Relaxed surfaces of MgNi7Si4O16 (R-3m)

Miller indices refer to the conventional cell with roughly a = 5.7 Å, c = 27.9 Å. A slab's termination, or an adsorbate's site, needn't be the most stable one. Unless it was free, the lattice is the bulk crystal's, which may come from another functional.

A (10-14) slab (3 Mg, 21 Ni, 48 O and 12 Si atoms, net moment 6 μB), relaxed in r2SCAN+U:
84
Lattice="5.6923 0 0 0 11.4032 0 0 0 26.4089" pbc="T T F"
O 5.657 0.199 7.135
O 0.031 2.673 7.149
O 0.036 5.926 7.131
O 5.66 8.4 7.145
Ni 5.089 4.302 7.287
Ni 0.67 10.002 7.298
Si 5.689 1.429 8.135
Si 0.002 7.158 8.127
O 1.409 1.427 9.085
O 4.277 1.459 9.083
O 4.284 7.137 9.088
O 1.412 7.168 9.088
Mg 2.811 2.919 9.21
O 4.363 4.298 9.195
Ni 2.823 5.683 9.22
Ni 2.877 8.62 9.217
O 1.326 9.997 9.216
Ni 2.873 11.373 9.22
O 1.385 4.306 9.288
O 4.306 9.998 9.3
Si 0.029 4.315 10.183
Si 5.66 9.999 10.202
O 5.683 2.944 11.13
O 5.682 5.665 11.144
O 0.006 8.635 11.144
O 0.005 11.364 11.143
Ni 1.421 1.448 11.175
Ni 4.267 1.449 11.173
Ni 1.426 7.148 11.171
Ni 4.263 7.149 11.174
O 2.854 2.941 11.25
O 2.856 5.64 11.255
O 2.834 8.646 11.25
O 2.834 11.351 11.253
Si 2.848 4.28 12.218
Si 2.841 9.997 12.21
Ni 5.69 0.016 13.205
O 4.199 1.44 13.246
Ni 5.689 2.866 13.199
O 1.489 4.295 13.157
O 4.203 4.297 13.164
Mg 5.691 5.719 13.204
O 1.486 7.141 13.243
Ni 5.692 8.572 13.21
O 1.49 9.998 13.162
O 4.196 9.995 13.156
O 1.492 1.443 13.253
O 4.2 7.143 13.251
Si 2.848 1.441 14.199
Si 2.841 7.158 14.19
O 2.855 0.088 15.156
O 2.854 2.793 15.159
Ni 1.425 4.29 15.233
Ni 4.263 4.291 15.236
O 2.833 5.798 15.152
O 2.835 8.498 15.158
Ni 1.421 9.989 15.236
Ni 4.268 9.99 15.234
O 5.683 0.074 15.267
O 5.682 2.803 15.264
O 0.007 5.774 15.264
O 0.006 8.494 15.279
Si 0.028 1.44 16.208
Si 5.66 7.123 16.225
O 1.382 1.439 17.108
O 4.304 7.131 17.12
Ni 2.817 0.066 17.19
O 4.363 1.442 17.196
Ni 2.813 2.817 17.192
Ni 2.867 5.752 17.187
O 1.326 7.14 17.213
Mg 2.879 8.518 17.198
O 1.405 4.301 17.318
O 4.277 4.269 17.319
O 1.413 9.978 17.324
O 4.28 10.012 17.324
Si 5.687 4.28 18.281
Si 0.001 10.009 18.273
Ni 5.023 1.434 19.112
Ni 0.601 7.136 19.122
O 0.032 3.038 19.262
O 5.651 5.513 19.276
O 5.659 8.765 19.259
O 0.038 11.238 19.274

A (10-14) slab (3 Mg, 21 Ni, 48 O and 12 Si atoms, net moment 6 μB), relaxed in r2SCAN+U:
84
Lattice="5.6923 0 0 0 11.4032 0 0 0 26.5217" pbc="T T F"
Ni 1.38 1.435 7.127
Ni 4.312 1.435 7.127
O 0 0.103 7.236
O 0 2.771 7.245
O 2.846 2.935 7.163
O 2.846 11.335 7.157
Si 2.846 3.849 8.422
Si 2.846 10.409 8.408
Ni 0 0.051 9.144
O 1.487 4.331 9.134
O 4.206 4.331 9.134
O 1.49 9.955 9.143
O 4.202 9.955 9.143
Ni 0 2.813 9.153
Mg 0 5.796 9.224
O 1.55 1.436 9.339
O 4.142 1.436 9.339
O 1.485 7.149 9.254
O 4.208 7.149 9.254
Ni 0 8.491 9.262
Si 2.846 7.165 10.171
Si 2.846 1.434 10.322
O 2.846 0.051 11.232
O 2.846 2.829 11.217
O 2.846 5.795 11.162
O 2.846 8.502 11.187
O 0 0.075 11.296
O 0 2.798 11.303
Ni 1.409 4.303 11.257
Ni 4.283 4.303 11.257
O 0 5.785 11.283
O 0 8.484 11.293
Ni 1.407 9.981 11.256
Ni 4.285 9.981 11.256
Si 0 1.434 12.241
Si 0 7.123 12.255
O 1.354 1.428 13.203
O 4.338 1.428 13.203
Ni 2.846 5.724 13.224
O 1.352 7.144 13.202
O 4.341 7.144 13.202
Ni 2.846 2.859 13.263
O 1.355 4.291 13.32
O 4.338 4.291 13.32
Mg 2.846 8.562 13.261
O 1.352 9.979 13.319
O 4.341 9.979 13.319
Ni 2.846 11.399 13.298
Si 0 4.286 14.282
Si 0 10 14.267
O 0 2.922 15.22
O 0 5.645 15.228
O 0 8.639 15.228
O 0 11.338 15.239
Ni 1.409 1.416 15.266
Ni 4.283 1.416 15.266
O 2.846 2.892 15.309
O 2.846 5.669 15.29
Ni 1.407 7.143 15.265
Ni 4.286 7.143 15.265
O 2.846 8.622 15.334
O 2.846 11.328 15.36
Si 2.846 4.288 16.201
Si 2.846 9.958 16.35
O 1.549 4.284 17.184
O 4.143 4.284 17.184
Ni 0 8.631 17.26
O 1.485 9.973 17.268
O 4.207 9.973 17.268
Mg 0 11.326 17.298
O 1.487 1.388 17.39
O 4.205 1.388 17.39
Ni 0 2.906 17.368
Ni 0 5.663 17.378
O 1.489 7.168 17.377
O 4.203 7.168 17.377
Si 2.846 1.869 18.102
Si 2.846 6.719 18.113
O 0 2.952 19.274
O 0 5.622 19.291
O 2.846 2.789 19.357
Ni 1.38 4.29 19.39
Ni 4.313 4.29 19.39
O 2.846 5.792 19.362

A (11-26) slab (5 Mg, 35 Ni, 80 O and 20 Si atoms, net moment 10 μB), relaxed in r2SCAN+U:
140
Lattice="9.8594 0 0 3.2865 10.9193 0 0 0 26.463" pbc="T T F"
Ni 6.635 8.446 7.483
O 5.717 1.036 7.694
O 1.641 4.004 7.731
O 6.663 4.209 7.701
O 3.234 9.474 7.743
O 7.36 6.736 7.767
O 8.185 9.467 7.771
O 1.046 1.22 7.869
O 2.667 6.662 7.879
Ni 6.896 2.41 8.181
Mg 3.369 4.926 8.347
Ni 2.545 2.25 8.409
Si 10.15 4.391 8.421
Ni 4.08 7.724 8.409
Ni 8.981 7.73 8.354
Si 11.747 9.889 8.437
Ni 4.905 10.465 8.415
Si 6.622 5.499 8.619
Si 8.25 10.911 8.613
O 9.865 5.922 8.831
O 3.398 0.431 8.942
O 8.213 0.469 8.888
O 9.085 3.31 8.881
O 5.065 5.982 8.924
O 10.697 8.751 8.853
O 4.131 3.251 9.074
O 5.751 8.711 9.125
Ni 9.889 1.522 9.511
Ni 11.564 6.935 9.545
O 7.397 5.273 10.101
O 9.016 10.669 10.103
O 6.472 2.539 10.167
O 8.128 7.994 10.202
O 1.64 2.613 10.28
O 2.412 5.151 10.269
O 3.293 8.077 10.285
O 4.058 10.613 10.28
Si 4.899 2.998 10.466
Si 6.575 8.466 10.55
Ni 2.466 0.778 10.782
Ni 7.372 0.803 10.771
Mg 8.185 3.483 10.757
Ni 4.117 6.215 10.772
Ni 9.038 6.248 10.81
Ni 9.845 8.95 10.814
Si 1.656 4.002 11.165
Si 3.296 9.462 11.171
O 4.144 1.822 11.368
O 4.935 4.416 11.355
O 9.931 4.472 11.369
O 5.791 7.284 11.378
O 6.572 9.879 11.385
O 11.576 9.934 11.371
O 9.063 1.76 11.469
O 10.716 7.217 11.465
Ni 4.941 0.036 11.986
Ni 6.579 5.477 11.981
O 1.556 1.05 12.631
O 2.424 3.76 12.597
O 3.2 6.51 12.622
O 4.064 9.228 12.602
O 6.577 1.111 12.673
O 7.358 3.688 12.661
O 8.221 6.564 12.68
O 8.999 9.148 12.679
Si 9.847 1.51 12.905
Si 11.499 6.981 12.908
Mg 3.285 2.017 13.231
Ni 4.113 4.74 13.212
Ni 9.037 4.731 13.23
Ni 4.929 7.476 13.23
Ni 5.744 10.214 13.249
Ni 10.68 10.224 13.232
Si 6.583 2.524 13.557
Si 8.219 7.974 13.553
O 9.072 0.347 13.801
O 9.852 2.924 13.789
O 5.014 2.984 13.831
O 10.719 5.806 13.781
O 6.657 8.445 13.839
O 11.496 8.392 13.781
O 4.147 0.275 13.866
O 5.794 5.727 13.858
Ni 1.629 3.999 14.476
Ni 3.278 9.477 14.481
O 7.366 2.275 14.994
O 9.002 7.738 14.996
O 2.426 2.212 15.093
O 8.141 5.021 15.09
O 3.285 5.076 15.075
O 4.067 7.671 15.082
O 4.923 10.538 15.106
O 9.785 10.483 15.093
Si 4.915 0.034 15.297
Si 6.562 5.493 15.289
Ni 9.873 6.003 15.644
Mg 8.244 0.552 15.707
Ni 9.058 3.232 15.692
Ni 4.103 3.258 15.68
Ni 5.741 8.739 15.689
Ni 10.679 8.707 15.652
Si 3.283 6.488 15.91
Si 1.672 1.036 15.995
O 4.93 1.424 16.184
O 5.799 4.342 16.177
O 6.566 6.878 16.175
O 7.446 9.804 16.193
O 9.958 1.495 16.295
O 11.589 6.959 16.259
O 10.701 4.283 16.359
O 12.32 9.68 16.361
Ni 8.155 8.019 16.916
Ni 6.534 2.52 16.952
O 4.11 6.239 17.332
O 2.439 0.782 17.387
O 3.173 3.6 17.519
O 4.793 8.971 17.537
O 7.341 0.73 17.581
O 8.214 3.567 17.573
O 9.022 6.204 17.607
O 9.854 9.033 17.632
Si 1.608 4.042 17.848
Si 3.235 9.451 17.844
Ni 4.955 4.485 18.046
Si 7.97 5.067 18.022
Si 9.566 10.564 18.042
Ni 4.023 1.781 18.055
Ni 5.779 7.229 18.05
Ni 10.74 7.223 18.109
Mg 6.488 10.026 18.114
Ni 9.539 1.621 18.282
O 5.521 2.817 18.601
O 7.192 8.291 18.582
O 4.929 0.031 18.731
O 1.673 5.486 18.688
O 6.622 5.48 18.715
O 2.502 8.213 18.695
O 10.713 2.998 18.767
O 13.052 10.742 18.762
Ni 3.23 6.499 18.977

A (11-20) slab (4 Mg, 28 Ni, 64 O and 16 Si atoms, net moment 8 μB), relaxed in r2SCAN+U:
112
Lattice="9.8594 0 0 3.2865 9.3182 0 0 0 25.6991" pbc="T T F"
Ni 4.194 2.565 6.864
Ni 8.944 6.75 6.867
O 3.874 0.839 7.145
O 2.828 3.775 7.098
O 10.313 5.543 7.105
O 9.27 8.476 7.146
Si 3.172 0.455 8.526
O 4.946 3.632 8.468
Si 3.332 4.263 8.53
Si 9.807 5.054 8.537
O 8.198 5.68 8.486
Si 9.971 8.86 8.527
O 1.618 0.971 8.586
O 6.695 1.202 8.581
O 9.72 3.436 8.632
O 3.423 5.88 8.627
O 6.448 8.114 8.581
O 11.526 8.345 8.586
Ni 8.193 2.33 8.827
Ni 6.569 4.642 8.79
Ni 4.947 6.992 8.823
Mg 9.858 0 8.87
O 2.547 3.585 9.84
O 10.599 5.73 9.845
O 4.019 1.098 9.851
Ni 0.905 2.327 9.915
Ni 5.685 2.3 9.904
Ni 7.457 7.013 9.905
Ni 12.238 6.989 9.913
O 9.125 8.217 9.852
O 9.018 1.178 10.189
O 7.407 3.533 10.163
O 5.74 5.778 10.151
O 4.124 8.139 10.19
O 1.647 1.061 11.441
O 6.632 1.148 11.422
Ni 3.276 2.324 11.356
O 9.789 3.523 11.441
O 4.919 3.569 11.401
Ni 1.643 4.657 11.372
O 8.226 5.746 11.407
O 3.356 5.792 11.437
Ni 9.868 6.991 11.358
O 6.511 8.166 11.422
O 11.496 8.254 11.441
Mg 8.214 9.316 11.354
Si 8.187 0.595 11.496
Si 8.245 4.095 11.49
Si 4.901 5.22 11.484
Si 4.956 8.721 11.497
O 8.977 1.127 12.845
Ni 5.746 2.327 12.848
O 7.45 3.534 12.823
O 5.696 5.78 12.817
Ni 2.469 6.988 12.85
Ni 7.399 6.988 12.849
O 4.166 8.188 12.845
O 4.048 1.127 12.855
Ni 10.676 2.327 12.851
O 2.52 3.534 12.876
O 10.626 5.78 12.882
O 9.096 8.188 12.854
Si 3.257 0.595 14.203
Si 3.315 4.095 14.209
Si 9.831 5.22 14.215
Si 9.886 8.721 14.202
O 1.702 1.148 14.277
O 6.577 1.061 14.258
Ni 8.205 2.324 14.343
O 4.86 3.523 14.258
O 9.849 3.569 14.298
Ni 6.572 4.657 14.327
O 3.296 5.746 14.292
O 8.286 5.792 14.262
Ni 4.938 6.991 14.341
O 11.44 8.166 14.277
O 6.567 8.254 14.258
Mg 3.285 9.316 14.345
O 4.089 1.178 15.51
O 2.477 3.533 15.536
O 10.669 5.778 15.548
O 9.053 8.139 15.509
O 8.949 1.098 15.848
Ni 5.835 2.327 15.784
Ni 10.614 2.3 15.795
Ni 2.528 7.013 15.794
Ni 7.309 6.989 15.786
O 4.195 8.217 15.847
O 7.477 3.585 15.859
O 5.669 5.73 15.854
Mg 4.928 0 16.829
Ni 3.264 2.33 16.872
Ni 1.639 4.642 16.909
Ni 9.877 6.992 16.876
O 6.548 0.971 17.113
O 1.765 1.202 17.118
O 4.79 3.436 17.067
O 8.353 5.88 17.072
O 11.378 8.114 17.118
O 6.596 8.345 17.113
Si 8.102 0.455 17.173
O 9.876 3.632 17.231
Si 8.261 4.263 17.169
Si 4.877 5.054 17.162
O 3.269 5.68 17.214
Si 5.042 8.86 17.172
O 8.803 0.839 18.554
O 7.758 3.775 18.601
O 5.384 5.543 18.594
O 4.34 8.476 18.553
Ni 9.123 2.565 18.835
Ni 4.014 6.75 18.832

A (1 0 -1 10) slab (5 Mg, 35 Ni, 80 O and 20 Si atoms, net moment 10 μB), relaxed in r2SCAN+U:
140
Lattice="5.6923 0 0 0 18.8905 0 0 0 26.4771" pbc="T T F"
Ni 2.846 10.209 7.471
O 0 4.297 7.731
O 1.353 9.043 7.705
O 4.339 9.043 7.705
O 2.846 13.85 7.741
O 0 13.581 7.834
O 1.55 18.568 7.759
O 4.142 18.568 7.759
O 2.846 4.068 7.909
Ni 0 17.695 8.24
Mg 2.846 7.749 8.312
Ni 1.412 2.905 8.402
Ni 4.28 2.905 8.402
Ni 1.433 12.536 8.381
Ni 4.26 12.536 8.381
Si 2.846 15.28 8.425
Si 0 5.668 8.465
Si 2.846 0.002 8.612
Si 0 9.442 8.576
O 1.363 6.434 8.84
O 4.329 6.434 8.84
O 0 11.065 8.858
O 1.464 15.922 8.865
O 4.229 15.922 8.865
O 2.846 1.632 9.026
O 0 1.754 9.15
O 2.846 11.163 9.088
Ni 0 14.645 9.515
Ni 2.846 5.065 9.556
O 0 8.62 10.034
O 2.846 18.083 10.141
O 2.846 8.69 10.154
O 1.517 13.349 10.247
O 4.176 13.349 10.247
O 0 18.175 10.231
O 1.324 3.942 10.305
O 4.368 3.942 10.305
Si 0 0.918 10.517
Si 2.846 10.309 10.533
Ni 2.846 2.572 10.804
Ni 1.438 7.32 10.803
Ni 4.254 7.32 10.803
Mg 0 12.067 10.767
Ni 1.401 16.818 10.779
Ni 4.292 16.818 10.779
Si 2.846 13.769 11.135
Si 0 4.3 11.188
O 1.48 10.724 11.337
O 4.212 10.724 11.337
O 1.351 1.303 11.421
O 4.342 1.303 11.421
O 0 5.97 11.383
O 2.846 15.401 11.357
O 2.846 6.01 11.498
O 0 15.441 11.467
Ni 2.846 0.023 11.998
Ni 0 9.453 11.976
O 0 3.523 12.635
O 2.846 12.941 12.556
O 0 12.993 12.601
O 2.846 3.557 12.669
O 1.496 8.194 12.661
O 4.197 8.194 12.661
O 1.354 17.646 12.698
O 4.339 17.646 12.698
Si 2.846 5.18 12.934
Si 0 14.63 12.919
Ni 0 6.893 13.241
Ni 1.419 11.631 13.226
Ni 4.273 11.631 13.226
Mg 2.846 16.34 13.238
Ni 1.419 2.158 13.251
Ni 4.273 2.158 13.251
Si 2.846 8.608 13.542
Si 0 18.049 13.557
O 1.496 5.593 13.817
O 4.196 5.593 13.817
O 2.846 10.231 13.809
O 0 10.266 13.842
O 1.354 15.033 13.778
O 4.339 15.033 13.778
O 0 0.795 13.876
O 2.846 0.847 13.921
Ni 0 4.336 14.501
Ni 2.846 13.766 14.478
O 2.846 7.779 14.979
O 0 17.237 15.009
O 1.48 3.064 15.141
O 4.213 3.064 15.141
O 0 7.82 15.097
O 1.352 12.484 15.057
O 4.34 12.484 15.057
O 2.846 17.278 15.12
Si 2.846 0.019 15.342
Si 0 9.489 15.289
Mg 0 1.721 15.71
Ni 1.438 6.468 15.674
Ni 4.254 6.468 15.674
Ni 2.846 11.214 15.677
Ni 1.401 15.861 15.696
Ni 4.292 15.861 15.696
Si 2.846 3.479 15.944
Si 0 12.87 15.96
O 1.517 0.439 16.23
O 4.176 0.439 16.23
O 1.324 9.848 16.172
O 4.368 9.848 16.172
O 0 14.505 16.245
O 2.846 5.098 16.324
O 2.846 14.596 16.335
O 0 5.168 16.443
Ni 2.846 8.724 16.919
Ni 0 18.034 16.961
O 0 12.036 17.328
O 2.846 2.626 17.389
O 2.846 12.158 17.456
O 0 2.723 17.62
O 1.364 7.354 17.637
O 4.329 7.354 17.637
O 1.464 16.756 17.611
O 4.229 16.756 17.611
Si 0 4.346 17.902
Si 2.846 13.789 17.865
Si 0 8.119 18.012
Ni 1.433 1.252 18.096
Ni 4.26 1.252 18.096
Ni 1.412 10.883 18.073
Ni 4.28 10.883 18.073
Si 2.846 17.398 18.052
Mg 2.846 6.039 18.165
Ni 0 14.99 18.232
O 0 0.206 18.643
O 2.846 9.72 18.567
O 0 9.491 18.744
O 1.549 14.115 18.716
O 4.143 14.115 18.716
O 2.846 18.828 18.736
O 1.353 4.745 18.772
O 4.339 4.745 18.772
Ni 2.846 3.579 19.007
